Relaxed structures: Fm-3m TiC(100) on Fm-3m Ag(100)

8 cells of TiC(100) on 9 of Ag(100), with [010] along [011]; the film is strained by +0.1% and +0.1% in the plane and +0.2% along its normal. The learned potential PET-MAD placed the film on the substrate, for up to three pairs of terminations. DFT then relaxed up to 6 Å on each side of the interface, with the rest of the substrate held and the rest of the film rigid, and the same atoms of each slab alone.

The interface (54 Ag, 48 C and 48 Ti atoms), relaxed in r2SCAN+rVV10:
150
Lattice="8.6606 0 0 0 8.6606 0 0 0 38.4" pbc="T T F"
Ag 1.441 1.445 7.537
Ag 4.328 1.445 7.537
Ag 7.215 1.445 7.537
Ag 1.441 4.332 7.537
Ag 4.328 4.332 7.537
Ag 7.215 4.332 7.537
Ag 1.441 7.219 7.537
Ag 4.328 7.219 7.537
Ag 7.215 7.219 7.537
Ag 2.885 0 9.545
Ag 5.772 0 9.545
Ag 8.659 0 9.545
Ag 2.885 2.887 9.545
Ag 5.772 2.887 9.545
Ag 8.659 2.887 9.545
Ag 2.885 5.774 9.545
Ag 5.772 5.774 9.545
Ag 8.659 5.774 9.545
Ag 1.444 1.445 11.591
Ag 4.331 1.445 11.591
Ag 7.218 1.445 11.591
Ag 1.444 4.332 11.591
Ag 4.331 4.332 11.591
Ag 7.218 4.332 11.591
Ag 1.444 7.219 11.591
Ag 4.331 7.219 11.591
Ag 7.218 7.219 11.591
Ag 2.896 0.002 13.628
Ag 5.766 0.001 13.628
Ag -0.001 2.897 13.628
Ag 2.889 2.892 13.632
Ag 5.771 2.891 13.633
Ag 0 5.767 13.628
Ag 2.89 5.774 13.632
Ag 5.772 5.773 13.633
Ag 0.001 0.002 13.668
Ag 1.491 1.496 15.648
Ag 7.168 1.492 15.649
Ag 4.329 4.332 15.61
Ag 1.494 7.172 15.648
Ag 7.17 7.17 15.649
Ag 4.329 1.394 15.742
Ag 1.391 4.334 15.742
Ag 7.266 4.33 15.743
Ag 4.333 7.269 15.744
Ag 0.003 0.003 17.41
Ag 2.932 2.942 17.662
Ag 5.719 2.934 17.663
Ag 2.937 5.729 17.663
Ag 5.725 5.722 17.665
Ag 2.747 0.005 17.797
Ag 5.919 -0.001 17.799
Ag 8.656 2.747 17.798
Ag 0 5.919 17.798
C 4.33 2.172 20.041
C 2.167 4.334 20.041
C 6.492 4.335 20.041
C 4.329 6.497 20.041
C 2.167 0.004 20.076
C 6.492 0.004 20.076
C 8.66 2.172 20.076
Ti 4.329 4.335 20.148
C 8.66 6.497 20.076
Ti 4.33 0.004 20.2
Ti 8.659 0.004 20.207
Ti 2.153 2.158 20.195
Ti 6.506 2.158 20.195
Ti -0.001 4.335 20.2
Ti 2.153 6.511 20.195
Ti 6.506 6.511 20.195
C 4.329 0.004 22.25
C 8.66 0.004 22.246
C 2.166 2.171 22.247
C 6.493 2.171 22.247
C 4.329 4.335 22.234
C 8.66 4.335 22.25
C 2.165 6.498 22.247
C 6.493 6.498 22.247
Ti 2.169 0.004 22.291
Ti 6.49 0.004 22.291
Ti 4.329 2.177 22.287
Ti 8.66 2.174 22.291
Ti 2.171 4.335 22.287
Ti 6.487 4.335 22.288
Ti 4.329 6.493 22.287
Ti 8.66 6.495 22.291
C 2.164 0.004 24.408
Ti 4.329 0.004 24.427
C 6.494 0.004 24.408
Ti 8.66 0.004 24.431
Ti 2.164 2.169 24.428
C 4.329 2.17 24.403
Ti 6.495 2.169 24.428
C 8.66 2.17 24.408
C 2.165 4.335 24.403
Ti 4.329 4.335 24.424
C 6.494 4.335 24.403
Ti 8.66 4.335 24.427
Ti 2.164 6.5 24.428
C 4.329 6.499 24.403
Ti 6.495 6.5 24.428
C 8.66 6.5 24.408
C -0.001 0.003 26.579
Ti 2.164 0.005 26.572
C 4.33 0.003 26.579
Ti 6.494 0.005 26.572
C 2.165 2.169 26.579
Ti 4.329 2.17 26.572
C 6.495 2.169 26.579
Ti 8.659 2.17 26.572
C -0.001 4.334 26.579
Ti 2.164 4.335 26.572
C 4.33 4.334 26.579
Ti 6.494 4.335 26.572
C 2.165 6.499 26.579
Ti 4.329 6.501 26.572
C 6.495 6.499 26.579
Ti 8.659 6.501 26.572
C 2.163 0.004 28.732
Ti 4.329 0.005 28.716
C 6.494 0.004 28.732
Ti 8.659 0.005 28.716
Ti 2.164 2.17 28.716
C 4.328 2.169 28.732
Ti 6.494 2.17 28.716
C 8.659 2.169 28.732
C 2.163 4.334 28.732
Ti 4.329 4.335 28.716
C 6.494 4.334 28.732
Ti 8.659 4.335 28.716
Ti 2.164 6.5 28.716
C 4.328 6.499 28.732
Ti 6.494 6.5 28.716
C 8.659 6.499 28.732
Ti 2.164 0.003 30.804
Ti 6.495 0.003 30.804
Ti 4.329 2.168 30.804
Ti 8.66 2.168 30.804
Ti 2.164 4.334 30.804
Ti 6.495 4.334 30.804
Ti 4.329 6.499 30.804
Ti 8.66 6.499 30.804
C 4.329 0.004 30.903
C 8.66 0.004 30.903
C 2.164 2.169 30.903
C 6.495 2.169 30.903
C 4.329 4.335 30.903
C 8.66 4.335 30.903
C 2.164 6.5 30.903
C 6.495 6.5 30.903

The strained slab of Fm-3m TiC(100) alone (48 C and 48 Ti atoms), relaxed in r2SCAN+rVV10:
96
Lattice="8.6606 0 0 0 8.6606 0 0 0 24" pbc="T T F"
C 2.164 0.004 6.595
C 6.494 0.004 6.595
C 4.329 2.169 6.595
C 8.659 2.169 6.596
C 2.164 4.334 6.595
C 6.494 4.334 6.595
C 4.329 6.499 6.595
C 8.659 6.499 6.595
Ti 4.329 0.004 6.687
Ti 8.659 0.003 6.687
Ti 2.164 2.169 6.687
Ti 6.494 2.169 6.687
Ti 4.329 4.334 6.687
Ti 8.659 4.334 6.687
Ti 2.164 6.499 6.687
Ti 6.494 6.499 6.687
Ti 2.164 0.004 8.78
C 4.329 0.003 8.758
Ti 6.494 0.004 8.78
C 8.659 0.003 8.758
C 2.164 2.169 8.758
Ti 4.329 2.169 8.78
C 6.494 2.169 8.758
Ti 8.659 2.169 8.78
Ti 2.164 4.334 8.78
C 4.329 4.334 8.758
Ti 6.494 4.334 8.78
C 8.659 4.334 8.758
C 2.164 6.499 8.758
Ti 4.329 6.499 8.78
C 6.494 6.499 8.758
Ti 8.659 6.499 8.78
C 2.164 0.003 10.914
Ti 4.329 0.003 10.927
C 6.494 0.003 10.914
Ti 8.66 0.003 10.927
Ti 2.164 2.169 10.927
C 4.329 2.168 10.914
Ti 6.495 2.169 10.927
C 8.659 2.169 10.914
C 2.164 4.334 10.914
Ti 4.329 4.334 10.927
C 6.494 4.334 10.914
Ti 8.66 4.334 10.927
Ti 2.164 6.499 10.927
C 4.329 6.499 10.914
Ti 6.495 6.499 10.927
C 8.659 6.499 10.914
C 0 0.003 13.086
Ti 2.164 0.004 13.079
C 4.33 0.003 13.086
Ti 6.494 0.004 13.079
C 2.165 2.168 13.086
Ti 4.329 2.169 13.079
C 6.495 2.168 13.086
Ti 8.659 2.169 13.079
C 0 4.333 13.086
Ti 2.164 4.335 13.079
C 4.33 4.333 13.086
Ti 6.494 4.335 13.079
C 2.165 6.498 13.086
Ti 4.329 6.5 13.079
C 6.495 6.498 13.086
Ti 8.659 6.5 13.079
C 2.163 0.003 15.239
Ti 4.329 0.004 15.223
C 6.494 0.003 15.239
Ti 8.659 0.004 15.223
Ti 2.164 2.169 15.223
C 4.329 2.168 15.239
Ti 6.494 2.169 15.223
C 8.659 2.168 15.239
C 2.163 4.333 15.239
Ti 4.329 4.334 15.223
C 6.494 4.333 15.239
Ti 8.659 4.334 15.223
Ti 2.164 6.499 15.223
C 4.329 6.498 15.239
Ti 6.494 6.499 15.223
C 8.659 6.498 15.239
Ti 2.164 0.003 17.311
Ti 6.495 0.003 17.311
Ti -0.001 2.168 17.311
Ti 4.33 2.168 17.311
Ti 2.164 4.333 17.311
Ti 6.495 4.333 17.311
Ti -0.001 6.498 17.311
Ti 4.33 6.498 17.311
C -0.001 0.003 17.41
C 4.33 0.003 17.41
C 2.164 2.168 17.41
C 6.495 2.168 17.41
C -0.001 4.334 17.41
C 4.33 4.334 17.41
C 2.164 6.499 17.41
C 6.495 6.499 17.41
